Relaxed structures: Fm-3m ScS(100) on Fm-3m Ir(100)

1 cell of ScS(100) on 2 of Ir(100), with [01-1] along [001]; the film is strained by +4.1% and +4.1% in the plane and −1.2% along its normal. The learned potential PET-MAD placed the film on the substrate, for up to three pairs of terminations. DFT then relaxed up to 6 Å on each side of the interface, with the rest of the substrate held and the rest of the film rigid, and the same atoms of each slab alone.

The interface (14 Ir, 5 S and 5 Sc atoms), relaxed in r2SCAN+rVV10:
24
Lattice="2.71 2.71 0 -2.71 2.71 0 0 0 38.4" pbc="T T F"
Ir -2.705 2.704 7.156
Ir 0.005 2.704 7.156
Ir -1.352 4.062 8.981
Ir 1.358 4.062 8.981
Ir -2.709 2.709 10.909
Ir 0.001 2.709 10.909
Ir -1.355 1.355 12.84
Ir 1.355 1.355 12.84
Ir -2.705 2.706 14.746
Ir -0.002 2.713 14.761
Ir -1.342 1.344 16.65
Ir 1.337 1.375 16.679
Ir 0.001 0.002 18.428
Ir -0.006 2.718 18.771
Sc -0.721 0.732 20.752
S -0.646 3.368 20.926
S -0.594 0.61 23.426
Sc -0.586 3.313 23.456
Sc -0.601 0.618 26.013
S -0.601 3.328 26.013
S -0.601 0.615 28.539
Sc -0.597 3.328 28.604
Sc -0.601 0.617 30.984
S -0.601 3.327 31.248

The strained slab of Fm-3m ScS(100) alone (5 S and 5 Sc atoms), relaxed in r2SCAN+rVV10:
10
Lattice="2.71 2.71 0 -2.71 2.71 0 0 0 24" pbc="T T F"
S -0.606 3.349 6.739
Sc -0.605 0.639 7.036
Sc -0.604 3.349 9.385
S -0.604 0.64 9.471
Sc -0.6 0.644 12.002
S -0.6 3.355 12.002
S -0.601 0.641 14.529
Sc -0.597 3.354 14.593
Sc -0.6 0.643 16.973
S -0.6 3.353 17.238
